Relaxed surfaces of CuNi2Ba2 (R-3m)

Miller indices refer to the conventional cell with roughly a = 4.2 Å, c = 27.7 Å. A slab's termination, or an adsorbate's site, needn't be the most stable one. Unless it was free, the lattice is the bulk crystal's, which may come from another functional.

A (0001) slab (4 Ba, 2 Cu and 4 Ni atoms), relaxed in r2SCAN:
10
Lattice="4.2181 0 0 -2.1091 3.653 0 0 0 30.0381" pbc="T T F"
Ba 0 0 7.934
Ni 2.109 1.218 10.111
Cu 0 2.435 10.378
Ni 0 0 10.651
Ba 2.109 1.218 12.862
Ba 0 2.435 17.176
Ni 0 0 19.388
Cu 2.109 1.218 19.66
Ni 0 2.435 19.927
Ba 0 0 22.104
